Relaxed structures: amorphous SiO2/HfO2 with an oxide layer of 75% Y and 25% V

Each slab has the added oxide between SiO2 below and HfO2 above. Learned potentials melted, quenched and relaxed it. DFT then relaxed only its middle, for up to 12 steps.

A slab (Hf24O110Si24V2Y6), relaxed in r2SCAN:
166
Lattice="10.5 0 0 0 10.5 0 0 0 30" pbc="T T F"
O 3.506 0.895 5.483
O 6.03 0.002 5.61
O 0.724 1.404 5.634
O 8.492 1.073 5.711
O 3.828 8.836 5.922
Si 4.524 10.298 6.146
Si 2.151 1.126 6.366
Si 9.848 1.529 6.491
O 7.426 4.479 6.54
O 1.508 7.546 6.484
Si 7.138 0.727 6.556
O 4.62 3.964 6.596
O 1.972 4.996 6.692
O 9.909 5.659 6.774
O 9.697 3.078 6.897
Si 2.565 8.672 6.966
O 6.497 2.115 7.127
O 1.912 10.171 7.088
Si 6.124 3.7 7.198
Si 8.919 4.444 7.245
Si 0.924 6.165 7.158
O 2.488 2.455 7.262
Si 3.104 3.962 7.263
O 7.571 10.186 7.74
O 4.598 0.019 7.784
O 9.974 0.565 7.804
O 3.237 8.404 8.441
Si 8.942 10.105 8.622
O 6.092 4.233 8.742
O 3.309 4.565 8.728
O 0.801 6.593 8.727
O 8.658 4.427 8.864
O 9.435 8.549 8.856
Si 4.135 9.627 9.069
Si 4.697 4.497 9.583
Si 10.347 7.484 9.683
O 8.804 0.433 10.018
O 5.408 9.148 10.001
O 3.002 10.078 10.202
O 4.436 3.149 10.387
Si 8.953 4.891 10.385
O 9.28 6.489 10.41
O 4.832 5.778 10.506
O 0.862 8.352 10.59
O 5.758 0.956 10.795
O 10.209 4.106 11.05
Si 2.295 8.913 11.137
O 7.688 4.438 11.345
O 3.326 7.713 11.412
Si 5.863 9.918 11.407
Si 4.833 2.067 11.45
Si 8.58 0.487 11.61
Si 4.56 6.719 11.792
O 7.473 9.817 11.875
O 3.486 1.548 12.123
O 8.157 1.958 12.206
O 9.928 0.089 12.393
O 1.901 3.65 12.362
Si 0.513 4.474 12.423
O 5.91 7.286 12.374
Si 7.372 3.352 12.5
O 5.753 2.872 12.579
O 0.648 6.027 12.631
O 1.824 9.521 12.575
O 5.139 9.803 12.8
O 3.925 5.751 13.019
Si 2.556 2.396 13.121
Si 0.75 10.486 13.303
O 1.365 1.432 13.629
O 10.161 3.825 13.731
O 7.285 4.027 13.988
O 8.543 7.391 13.978
Y 0.159 7.484 14.095
Y 6.501 8.493 14.083
O 3.463 2.852 14.348
Hf 5.275 3.504 14.686
V 3.715 6.289 14.672
O 0.401 9.698 14.667
O 4.272 7.802 14.879
O 2.044 6.276 15.111
Y 8.125 5.784 15.333
V 10.354 3.139 15.365
O 4.66 5.162 15.608
O 10.178 1.502 15.671
O 6.566 7.038 15.831
O 10.143 6.413 15.95
O 1.31 3.686 16.099
O 5.723 2.485 16.171
O 6.346 9.757 16.201
O 9.151 3.815 16.337
O 8.972 9.619 16.72
Hf 0.339 10.26 16.7
Hf 1.183 5.639 16.879
O 1.744 8.901 16.858
Si 7.516 10.2 17.164
Y 5.687 7.721 17.615
O 2.855 6.372 17.828
O 7.573 1.152 17.931
O 0.545 1.387 18.204
Y 5.679 2.733 18.266
O 7.637 6.678 18.346
Y 9.128 2.822 18.539
O 3.683 3.717 18.495
O 7.332 4.018 18.529
O 0.53 4.239 18.48
O 0.278 6.813 18.496
O 3.92 9.012 18.594
O 7.306 9.249 18.555
Hf 2.096 8.088 18.68
O 0.176 9.354 18.691
Hf 1.993 2.82 18.878
Hf 9.06 7.913 18.976
O 5.365 6.387 19.493
O 5.5 1.093 19.7
O 2.367 1.184 19.956
Hf 3.817 5.277 19.987
Hf 7.231 5.374 19.971
Hf 7.31 0.1 20.134
Hf 0.377 0.201 20.114
O 9.101 1.222 20.137
Hf 3.999 10.275 20.129
Hf 0.31 5.462 20.173
O 2.155 6.472 20.29
O 9.07 6.568 20.434
O 9.179 4.039 20.474
O 5.553 4.079 20.546
O 2.06 9.236 20.521
O 1.979 3.887 20.554
O 8.991 9.235 20.575
O 5.693 9.276 20.67
O 0.346 5.156 22.204
O 3.831 5.157 22.204
O 7.335 5.156 22.2
O 0.344 10.407 22.207
O 3.839 10.405 22.212
O 7.343 10.406 22.213
O 0.345 2.63 22.406
O 3.842 2.629 22.404
O 7.347 2.631 22.401
O 0.339 7.881 22.399
O 3.838 7.88 22.405
O 7.34 7.88 22.396
Hf 2.093 3.747 22.692
Hf 5.593 3.746 22.686
Hf 9.096 3.745 22.688
Hf 2.089 8.998 22.692
Hf 5.59 8.998 22.695
Hf 9.091 8.998 22.692
Hf 0.345 1.159 23.796
Hf 3.844 1.16 23.795
Hf 7.345 1.163 23.795
Hf 0.339 6.412 23.789
Hf 3.836 6.408 23.789
Hf 7.338 6.41 23.784
O 2.095 2.309 24.222
O 5.596 2.31 24.215
O 9.094 2.31 24.222
O 2.089 5.118 24.166
O 5.586 5.117 24.154
O 9.089 5.119 24.155
O 2.085 7.56 24.219
O 5.591 7.557 24.217
O 9.086 7.56 24.216
O 2.091 10.367 24.167
O 5.593 10.367 24.168
O 9.098 10.367 24.165

A slab (Hf24O110Si24V2Y6), relaxed in r2SCAN:
166
Lattice="10.5 0 0 0 10.5 0 0 0 29" pbc="T T F"
O 4.682 3.587 5.171
O 5.248 6.187 5.249
O 3.889 1.062 5.255
O 7.399 4.626 5.283
O 4.439 8.883 5.345
O 2.062 2.992 5.608
O 0.279 1.008 5.688
Si 5.783 4.693 5.666
Si 3.622 2.554 5.894
O 9.86 3.636 5.859
O 8.658 9.953 5.944
O 9.553 6.292 6.017
Si 5.192 7.603 6.043
Si 4.602 10.347 6.052
O 6.201 0.14 6.22
Si 0.587 2.57 6.18
Si 8.778 4.847 6.183
O 6.732 8.081 6.32
O 0.325 8.695 6.455
Si 10.162 10.208 6.485
Si 7.301 9.563 6.723
Si 10.303 7.266 7.109
O 5.727 4.439 7.259
O 4.367 7.405 7.414
O 3.867 2.398 7.514
O 4.069 10.345 7.598
O 8.222 4.952 7.73
O 1.017 6.368 7.725
O 0.714 2.523 7.795
O 10.142 0.188 8.039
O 7.586 9.566 8.325
Si 6.739 4.906 8.416
O 9.318 7.638 8.353
Si 4.22 1.172 8.54
Si 10.347 1.604 8.806
Si 4.479 6.776 8.887
O 3.269 5.755 9.049
O 5.97 6.133 9.06
O 5.689 1.142 9.208
Si 1.717 6.245 9.172
O 9.064 2.467 9.286
Si 8.453 8.616 9.304
O 6.849 3.806 9.596
O 3.179 1.374 9.769
O 0.98 5.079 10.007
O 1.831 7.664 9.982
O 4.659 7.946 10.016
O 0.494 0.978 10.182
O 7.385 7.87 10.268
O 9.387 9.405 10.313
Si 7.982 2.974 10.394
Si 5.918 0.972 10.812
Si 5.953 8.318 10.948
O 7.393 1.592 11.111
Si 10.458 10.251 11.139
O 2.877 3.681 11.228
O 5.923 9.916 11.238
Si 3.25 2.075 11.274
Si 1.661 4.736 11.458
O 4.843 1.845 11.637
Si 2.093 7.863 11.62
O 8.401 3.799 11.696
O 1.016 9.157 11.837
O 1.984 6.244 12.068
O 2.347 1.343 12.341
O 6.02 7.516 12.342
O 0.555 4.078 12.425
O 9.853 0.423 12.464
O 3.302 8.383 12.531
Y 7.511 5.77 12.658
O 5.558 4.521 12.867
O 9.587 6.312 12.976
Y 8.7 2.081 13.408
Si 10.302 5.015 13.54
Y 1.272 0.34 13.77
Y 4.793 8.026 14.108
O 9.15 4.112 14.283
V 4.823 4.734 14.332
O 3.654 3.529 14.51
O 6.717 6.078 14.615
O 3.744 6.172 14.594
O 10.44 1.721 14.731
O 0.943 5.096 14.726
O 7.442 1.78 15.147
O 2.812 10.129 15.119
O 6.333 9.281 15.229
O 5.639 4.202 15.903
Hf 1.905 6.379 15.919
Y 10.382 3.351 16.08
O 0.433 7.635 16.139
O 5.613 7.243 16.544
Hf 6.979 5.644 16.573
O 8.169 7.707 16.591
O 3.206 8.102 16.633
Si 3.043 9.757 16.64
Y 3.769 3.186 16.671
V 6.814 8.734 16.715
Hf 7.275 1.996 17.008
O 1.761 2.373 16.978
O 8.244 3.847 17.015
O 4.389 10.454 17.243
O 0.561 5.278 17.294
O 3.109 5.433 17.282
O 7.549 10.297 17.403
O 1.855 10.206 17.732
Hf 10.005 7.102 17.833
O 5.465 2.421 17.942
O 8.988 1.805 18.169
Hf 4.303 7.123 18.197
O 5.679 5.449 18.308
O 8.355 5.919 18.27
O 5.962 8.523 18.517
O 1.543 7.282 18.633
Hf 1.733 1.867 18.876
O 9.924 8.847 18.869
O 3.157 3.409 19.038
Hf 8.786 0.048 19.106
Hf 8.959 4.197 19.146
Hf 1.761 5.128 19.067
Hf 5.071 10.234 19.147
O 0.438 3.4 19.207
Hf 5.257 3.907 19.42
O 3.598 8.72 19.385
Hf 1.578 9.128 19.392
O 0.257 0.61 19.742
O 7.165 3.58 19.703
O 6.914 0.563 19.778
O 3.38 0.832 19.759
O 10.376 5.848 19.764
O 3.578 5.931 19.791
O 1.748 4.73 21.366
O 5.247 4.729 21.366
O 8.742 4.731 21.369
O 1.758 9.98 21.362
O 5.259 9.979 21.367
O 8.753 9.982 21.363
O 1.75 2.009 21.556
O 5.252 2.008 21.563
O 8.751 2.012 21.56
O 1.752 7.258 21.56
O 5.254 7.259 21.562
O 8.753 7.259 21.561
Hf 0.001 0.896 21.842
Hf 3.501 0.895 21.846
Hf 7.002 0.895 21.849
Hf 0.001 6.145 21.849
Hf 3.502 6.146 21.847
Hf 7.001 6.144 21.85
Hf 1.748 3.481 22.949
Hf 1.755 8.733 22.948
Hf 8.755 8.732 22.95
Hf 5.248 3.483 22.952
Hf 8.748 3.481 22.953
Hf 5.256 8.732 22.953
O 3.497 4.78 23.324
O 6.991 4.777 23.327
O 10.493 4.777 23.323
O 0.004 10.028 23.315
O 3.506 10.031 23.324
O 7.007 10.028 23.325
O 0 2.334 23.373
O 3.496 2.337 23.372
O 7 2.334 23.377
O 0.005 7.586 23.376
O 3.503 7.589 23.372
O 7.005 7.585 23.378

A slab (Hf24O110Si24V2Y6), relaxed in r2SCAN:
166
Lattice="10.5 0 0 0 10.5 0 0 0 29" pbc="T T F"
O 6.337 0.711 5.147
O 6.951 3.549 5.077
O 4.456 2.57 5.448
O 8.089 6.135 5.403
O 9.718 8.455 5.46
Si 6.037 2.273 5.589
O 7.079 8.586 5.629
O 1.895 8.942 5.611
O 0.237 0.528 5.754
Si 7.242 4.876 6.05
Si 8.378 7.651 5.995
O 2.039 2.406 6.084
O 3.613 6.975 6.139
Si 0.393 9.435 6.053
O 4.548 9.423 6.119
Si 6.135 9.835 6.069
O 5.799 5.492 6.443
Si 3.227 8.515 6.466
O 9.952 2.892 6.575
Si 0.662 1.818 6.66
Si 3.451 2.865 6.703
O 3.433 4.455 6.986
Si 4.321 5.8 7.009
O 6.229 2.314 7.186
O 8.01 4.345 7.394
O 8.595 7.397 7.582
O 6.647 10.227 7.566
O 0.296 9.447 7.666
Si 8.977 3.139 7.858
O 2.76 8.645 8.04
O 3.767 2.085 8.121
Si 6.831 1.205 8.187
O 0.946 1.65 8.271
O 8.358 1.677 8.289
O 4.397 6.359 8.506
Si 1.286 8.733 8.728
O 0.512 7.299 8.904
Si 9.35 7.479 9.005
O 9.798 3.402 9.235
O 6.091 1.214 9.608
Si 0.22 2.103 9.646
Y 4.048 0.78 9.77
O 8.742 6.202 9.775
O 9.254 8.785 10.015
Si 4.155 6.139 10.074
O 1.561 9.315 10.173
O 10.015 0.873 10.398
O 4.476 4.546 10.387
O 2.678 6.522 10.484
O 1.292 2.747 10.679
O 5.197 7.024 11
O 0.217 5.199 11.139
O 4.681 9.671 11.145
Si 9.472 10.018 11.098
Si 9.079 5.612 11.227
Y 1.151 7.483 11.492
O 3.939 2.147 11.704
O 7.982 4.499 11.659
Si 4.121 3.8 11.754
Si 1.089 3.943 11.759
Si 4.801 8.308 11.924
O 8.126 10.308 11.878
O 2.621 4.316 12.191
O 9.161 6.786 12.316
O 0.081 9.549 12.288
O 5.454 3.943 12.717
O 3.477 7.917 12.813
O 2.129 0.699 12.905
O 0.164 3.523 13.003
Si 7.078 4.168 12.989
Y 6.83 0.787 13.14
O 6.119 8.454 13.072
Si 3.533 1.425 13.209
Si 0.88 10.338 13.526
O 7.733 2.787 13.595
O 4.772 0.571 13.665
O 0.862 6.676 13.782
O 7.093 5.435 13.999
O 10.344 0.843 14.241
O 3.357 2.687 14.219
Y 9.241 6.307 14.404
Hf 2.481 7.442 14.501
O 1.496 9.208 14.479
O 3.254 5.347 14.56
Hf 10.012 2.771 14.718
V 6.411 8.5 14.777
Si 2.737 3.887 15.11
O 6.981 10.086 15.151
O 4.993 7.901 15.368
O 1.236 3.479 15.527
O 9.214 4.487 15.635
Y 5.339 5.416 15.56
O 7.65 7.488 15.717
O 8.987 1.973 16.381
O 6.495 3.957 16.383
O 2.592 7.258 16.456
O 3.55 3.968 16.556
O 3.091 0.183 16.757
Hf 8.172 3.64 17.192
Y 7.966 0.257 17.353
O 5.775 6.151 17.685
Hf 7.392 7.393 17.833
O 6.333 9.174 17.84
O 1.038 5.5 17.977
O 1.208 9.346 18.028
O 6.952 2.012 18.065
V 2.614 0.16 18.241
Hf 2.51 4.004 18.243
O 1.799 1.984 18.252
Hf 2.173 7.384 18.273
O 8.914 8.673 18.264
O 8.587 5.844 18.358
O 9.451 3.521 18.947
O 3.446 8.834 18.933
O 9.407 0.604 19.063
O 4.159 0.672 19.113
O 3.336 5.918 19.075
O 4.205 3.589 19.195
Hf 10.232 5.388 19.439
Hf 0.193 2.046 19.544
Hf 5.629 2.142 19.485
Hf 5.241 5.472 19.488
Hf 5.288 9.313 19.505
Hf 10.347 9.323 19.494
O 0.688 7.358 19.869
O 6.287 7.391 19.916
O 1.224 3.899 20.039
O 6.532 3.951 20.045
O 1.259 0.303 20.101
O 6.497 0.338 20.103
O 5.225 2.123 21.666
O 10.476 2.123 21.66
O 5.226 5.623 21.667
O 10.476 5.624 21.661
O 5.227 9.122 21.666
O 10.477 9.123 21.662
O 2.504 2.118 21.861
O 7.752 2.118 21.862
O 2.504 5.619 21.86
O 7.753 5.619 21.861
O 2.505 9.118 21.858
O 7.754 9.117 21.862
Hf 1.392 0.368 22.145
Hf 1.391 3.868 22.145
Hf 1.391 7.368 22.144
Hf 6.641 0.367 22.151
Hf 6.64 3.869 22.15
Hf 6.64 7.368 22.15
Hf 9.229 2.118 23.245
Hf 9.228 5.618 23.247
Hf 3.976 9.117 23.249
Hf 9.229 9.116 23.248
Hf 3.977 2.117 23.251
Hf 3.976 5.618 23.25
O 0.023 0.372 23.618
O 5.272 0.37 23.623
O 0.023 3.869 23.617
O 5.272 3.87 23.624
O 0.024 7.371 23.619
O 5.272 7.371 23.624
O 2.832 0.368 23.673
O 8.084 0.368 23.674
O 2.831 3.869 23.672
O 8.084 3.869 23.672
O 2.831 7.368 23.672
O 8.083 7.367 23.675

A slab (Hf24O110Si24V2Y6), relaxed in r2SCAN:
166
Lattice="10.5 0 0 0 10.5 0 0 0 29" pbc="T T F"
O 7.549 8.555 5.013
O 9.002 6.321 5.194
O 10.416 8.448 5.15
O 5.518 10.246 5.358
O 6.22 2.295 5.545
Si 8.935 7.883 5.554
O 3.552 1.296 5.655
O 8.865 1.651 5.738
O 2.024 6.709 5.807
O 2.268 9.375 5.766
O 0.997 1.225 5.883
Si 5.123 1.172 6.035
O 8.237 4.099 6.004
O 0.493 4.634 5.953
Si 1.264 8.144 6.054
Si 6.49 9.203 6.092
Si 9.44 5.14 6.223
Si 2.34 0.419 6.289
Si 7.66 2.62 6.257
Si 10.136 1.412 6.708
Si 1.809 5.321 6.673
O 5.609 8.139 6.948
O 3.163 4.462 6.976
O 7.305 10.165 7.14
O 8.773 8.165 7.163
O 9.89 0.076 7.586
O 0.75 8.021 7.603
O 5.156 1.197 7.673
O 10.246 2.674 7.737
O 9.471 5.821 7.7
O 2.434 0.303 7.899
O 7.465 2.416 7.861
Si 8.641 9.618 7.865
O 1.423 5.681 8.226
O 5.323 3.706 8.373
Si 4.047 4.688 8.368
O 4.529 6.225 8.379
Si 0.167 6.698 8.399
Si 5.025 7.752 8.424
Si 6.013 2.256 8.57
O 3.753 8.69 8.84
Si 3.04 10.082 9.243
Si 10.264 2.678 9.428
O 8.269 9.47 9.417
O 6.223 7.783 9.489
O 3.288 4.186 9.682
O 10.185 7.279 9.803
O 0.393 1.273 9.928
O 0.723 3.833 9.992
O 6.204 1.76 10.072
O 4.012 0.487 10.182
O 8.845 2.814 10.234
Si 7.131 8.766 10.343
O 1.866 9.722 10.302
Si 2.099 4.242 10.765
Si 0.756 0.152 11.008
Si 5.393 0.704 10.989
O 1.994 5.869 11.11
Si 9.688 8.088 11.09
O 6.23 9.822 11.101
O 10.031 9.633 11.27
O 8.073 7.902 11.363
Si 8.591 3.313 11.778
O 8.953 4.849 11.881
O 2.4 3.419 12.086
O 7.069 3.129 12.38
O 10.257 7.308 12.379
O 1.086 0.773 12.484
O 5.328 1.211 12.507
V 1.419 6.621 12.562
O 9.468 2.358 12.799
O 2.382 7.807 13.19
Y 8.324 6.259 13.275
O 6.196 6.536 13.276
Si 6.097 2.341 13.426
Si 0.041 1.409 13.562
O 1.265 5.49 13.73
O 4.903 3.093 14.191
Y 2.725 3.56 14.218
O 9.681 0.25 14.328
O 3.781 5.491 14.585
O 6.958 1.855 14.744
V 5.317 6.306 14.717
O 0.623 2.293 14.805
O 8.922 4.771 14.859
O 9.48 7.477 14.958
Y 2.549 7.197 15.411
O 4.743 7.765 15.364
Y 8.76 2.832 15.631
Hf 9.707 9.379 15.716
O 6.338 5.482 15.788
O 3.142 2.178 15.979
O 1.184 8.837 16.091
O 1.246 5.47 16.234
Hf 9.759 5.972 16.181
O 7.844 9.385 16.348
Y 5.237 2.131 16.352
Y 1.365 1.877 17.154
O 7.569 3.453 17.355
O 8.208 6.515 17.399
O 10.222 10.498 17.447
O 10.149 3.672 17.453
O 5.338 0.005 17.566
O 4.935 3.923 17.569
O 2.684 7.148 17.71
Hf 6.548 8.883 17.741
Hf 6.573 5.196 17.868
O 0.083 7.093 17.9
O 5.603 7.113 17.869
O 2.429 0.226 18.129
Hf 1.442 8.88 18.174
Hf 1.441 5.316 18.277
O 2.244 3.432 18.384
O 8.09 8.82 19.072
O 7.986 1.599 19.177
Hf 9.01 3.348 19.153
Hf 4.113 10.492 19.234
Hf 9.273 0.143 19.298
Hf 3.992 3.734 19.315
Hf 9.103 6.938 19.269
Hf 4.093 7.128 19.272
O 7.997 5.152 19.44
O 2.88 5.505 19.639
O 2.907 8.776 19.587
O 0.005 1.815 19.663
O 4.767 1.869 19.653
O 0.033 5.319 19.729
O 5.374 5.307 19.709
O 0.11 8.912 19.731
O 5.409 8.9 19.699
O 4.147 0.086 21.387
O 9.397 0.085 21.379
O 4.141 3.589 21.39
O 9.394 3.593 21.38
O 4.143 7.086 21.389
O 9.394 7.085 21.379
O 1.424 0.081 21.578
O 6.671 0.084 21.58
O 1.421 3.581 21.581
O 6.668 3.585 21.584
O 1.421 7.081 21.583
O 6.67 7.084 21.585
Hf 0.311 1.83 21.863
Hf 5.559 1.833 21.873
Hf 0.308 5.331 21.866
Hf 5.556 5.335 21.875
Hf 0.311 8.83 21.864
Hf 5.559 8.834 21.873
Hf 2.894 0.08 22.971
Hf 8.148 0.082 22.965
Hf 2.892 3.58 22.974
Hf 8.146 3.584 22.967
Hf 2.893 7.08 22.974
Hf 8.147 7.082 22.968
O 4.189 1.834 23.345
O 9.441 1.836 23.333
O 4.187 5.335 23.348
O 9.44 5.336 23.34
O 4.189 8.833 23.344
O 9.441 8.832 23.335
O 1.747 1.829 23.395
O 7.002 1.833 23.394
O 1.746 5.329 23.396
O 6.999 5.334 23.398
O 1.747 8.832 23.395
O 7.001 8.835 23.395

A slab (Hf24O110Si24V2Y6), relaxed in r2SCAN:
166
Lattice="10.5 0 0 0 10.5 0 0 0 29" pbc="T T F"
O 5.884 4.93 5.184
O 6.747 2.186 5.27
O 7.482 9.965 5.336
O 4.007 6.961 5.468
O 6.456 7.503 5.482
O 4.28 2.982 5.633
O 2.08 8.963 5.676
O 2.395 1.121 5.752
Si 5.82 3.424 5.84
O 1.711 3.65 5.836
O 1.597 6.34 5.806
Si 5.43 6.338 5.911
Si 7.099 0.85 6.136
Si 7.484 8.54 6.148
Si 2.645 7.499 6.158
O 8.898 7.745 6.194
Si 2.865 2.581 6.273
O 9.919 5.189 6.255
Si 1.023 4.974 6.447
Si 1.762 10.338 6.507
O 0.201 0.15 6.836
O 5.765 0.5 7.036
Si 9.241 6.435 7.085
O 8.332 1.097 7.156
O 6.34 3.605 7.381
O 5.428 6.012 7.526
O 7.07 8.876 7.696
O 7.943 5.783 7.776
O 2.886 7.628 7.762
O 3.097 2.569 7.872
Si 9.657 0.679 7.967
O 1.308 4.886 8.049
O 2.472 10.2 7.95
Si 6.574 5.019 8.163
O 10.321 6.966 8.206
Si 6.027 9.979 8.287
Si 3.154 8.936 8.684
O 10.076 2.051 8.761
O 4.735 9.194 8.814
Si 0.487 5.75 9.121
O 9.413 10.083 9.13
O 6.572 0.394 9.452
Si 3.119 2.63 9.515
O 9.993 4.6 9.729
O 6.532 4.926 9.732
Si 0.033 3.07 9.941
O 1.654 3.068 10.046
O 4.258 3.696 10.05
O 2.476 8.653 10.134
O 3.502 1.263 10.333
O 1.478 6.251 10.26
Si 5.732 3.934 10.711
Si 9.255 9.979 10.736
O 6.668 2.616 10.839
Si 6.683 1.003 10.925
O 8.991 8.427 11.08
Si 2.015 7.48 11.161
O 8.09 0.399 11.405
O 9.927 2.6 11.383
O 0.062 0.053 11.518
O 5.503 0.567 11.902
Si 3.919 0.991 11.92
O 5.762 4.712 12.12
O 3.174 7.076 12.191
O 0.757 7.797 12.167
Si 9.638 7.57 12.3
Si 10.468 1.425 12.38
O 9.007 6.123 12.445
O 3.211 10.296 12.673
O 3.78 2.428 12.759
O 1.392 1.857 12.932
Y 4.029 5.401 13.316
Y 7.62 4.848 13.513
O 9.481 1.255 13.69
O 9.261 8.361 13.713
Y 2.925 8.772 14.099
V 2.55 2.466 14.191
O 7.161 2.597 14.422
O 2.446 4.193 14.412
O 9.369 3.807 14.541
Si 8.716 2.312 14.675
O 4.113 6.968 14.749
O 1.052 9.629 14.735
O 5.79 4.907 14.757
O 3.7 1.877 15.258
V 9.345 7.708 15.303
O 1.14 2.158 15.443
O 0.119 6.627 15.381
O 7.93 6.71 15.352
Y 0.592 4.347 15.847
Hf 0.314 0.334 15.92
Y 5.449 3.014 15.911
O 9.021 1.665 16.148
Y 5.668 6.56 16.128
O 3.678 9.408 16.051
O 9.263 9.245 16.301
O 4.646 4.597 17.363
O 6.142 1.95 17.613
O 1.433 10.49 17.573
O 9.7 4.084 17.676
O 1.793 4.328 17.73
O 7.201 4.203 17.77
Hf 3.157 9.079 17.824
O 4.429 7.339 17.872
O 1.937 7.367 17.904
O 7.083 7.368 17.882
Hf 8.257 2.366 17.988
O 9.658 7.294 17.967
O 7.817 0.361 18.253
Hf 3.209 5.707 18.323
Hf 8.438 9.008 18.291
Hf 8.523 5.681 18.402
O 10.008 1.97 19.019
O 4.78 9.594 18.978
Hf 5.936 0.727 19.343
Hf 0.648 3.851 19.342
Hf 5.737 3.884 19.343
Hf 0.615 7.444 19.438
Hf 0.836 0.495 19.485
Hf 5.783 7.472 19.474
O 10 9.318 19.477
O 4.71 2.248 19.693
O 4.655 5.637 19.761
O 9.971 5.577 19.769
O 1.853 2.226 19.907
O 7.335 2.427 19.883
O 1.95 5.689 19.928
O 7.186 5.788 19.908
O 7.16 9.024 19.917
O 2.023 9.202 19.857
O 0.807 0.479 21.549
O 0.805 7.465 21.549
O 6.056 7.467 21.547
O 6.058 0.477 21.551
O 0.803 3.967 21.559
O 6.054 3.966 21.553
O 3.332 0.469 21.74
O 8.582 0.473 21.747
O 3.328 7.463 21.737
O 8.579 7.471 21.744
O 3.328 3.966 21.753
O 8.579 3.97 21.756
Hf 2.212 2.217 22.039
Hf 7.464 2.22 22.041
Hf 2.211 5.714 22.038
Hf 7.464 5.719 22.036
Hf 2.216 9.217 22.026
Hf 7.466 9.221 22.034
Hf 4.798 0.466 23.13
Hf 10.051 0.47 23.134
Hf 4.799 3.964 23.136
Hf 10.047 3.969 23.142
Hf 4.796 7.464 23.126
Hf 10.048 7.47 23.131
O 0.84 2.216 23.513
O 6.088 2.218 23.51
O 0.838 5.721 23.51
O 6.087 5.718 23.502
O 0.839 9.221 23.493
O 6.087 9.217 23.498
O 3.648 2.212 23.565
O 8.9 2.219 23.57
O 3.649 5.719 23.562
O 8.898 5.724 23.564
O 3.649 9.214 23.551
O 8.9 9.22 23.562
